Relaxed structures: Pnma CaSc2O4(001) on P42/mnm MnF2(100)

1 cell of CaSc2O4(001) on 2 of MnF2(100), with [010] along [001]; the film is strained by +4.8% and +2.6% in the plane and −2.1% along its normal. The learned potential PET-MAD placed the film on the substrate, for up to three pairs of terminations. DFT then relaxed up to 6 Å on each side of the interface, with the rest of the substrate held and the rest of the film rigid, and the same atoms of each slab alone.

The strained slab of Pnma CaSc2O4(001) alone (8 Ca, 32 O and 16 Sc atoms), relaxed in r2SCAN+rVV10:
56
Lattice="3.2897 0 0 0 9.6708 0 0 0 33.6" pbc="T T F"
O 0.313 5.729 6.532
O 1.957 2.805 7.223
Ca 0.313 7.865 7.311
Sc 1.958 4.953 7.415
Sc 0.312 1.657 7.549
O 1.958 0.028 7.64
O 1.958 6.84 8.54
O 0.312 4.462 9.039
O 0.312 1.484 9.501
Sc 1.958 0.046 9.876
Sc 0.312 6.29 9.926
Ca 1.956 3.232 10.228
O 0.312 8.454 10.469
O 1.957 5.866 11.082
O 1.957 0.957 11.731
O 0.312 3.543 12.235
Ca 1.956 7.987 12.447
Sc 0.312 1.459 12.9
Sc 1.957 4.861 12.862
O 0.312 6.294 13.253
O 0.312 9.219 13.802
O 1.954 1.876 14.366
O 1.957 4.799 14.918
Sc 0.312 6.233 15.308
Sc 1.956 9.634 15.269
Ca 0.31 3.108 15.719
O 1.957 7.552 15.932
O 0.312 0.468 16.435
O 0.312 5.304 17.167
O 1.957 2.716 17.671
Ca 0.311 7.941 17.882
Sc 0.314 1.397 18.293
Sc 1.957 4.798 18.332
O 1.958 9.633 18.684
O 1.956 6.71 19.234
O 0.314 4.382 19.801
O 0.313 1.458 20.347
Sc 1.958 0.025 20.739
Sc 0.314 6.294 20.702
Ca 1.957 3.149 21.154
O 0.313 8.378 21.365
O 1.958 5.793 21.87
O 1.958 1.032 22.513
O 0.311 3.62 23.116
Ca 1.959 8.069 23.38
Sc 0.313 1.454 23.675
Sc 1.955 4.872 23.728
O 0.311 6.308 24.105
O 0.315 9.297 24.552
O 1.954 2.017 25.059
O 1.956 4.859 25.975
Sc 0.312 6.505 26.052
Sc 1.951 0.128 26.194
Ca 0.309 3.044 26.292
O 1.956 7.648 26.376
O 0.308 0.897 27.069
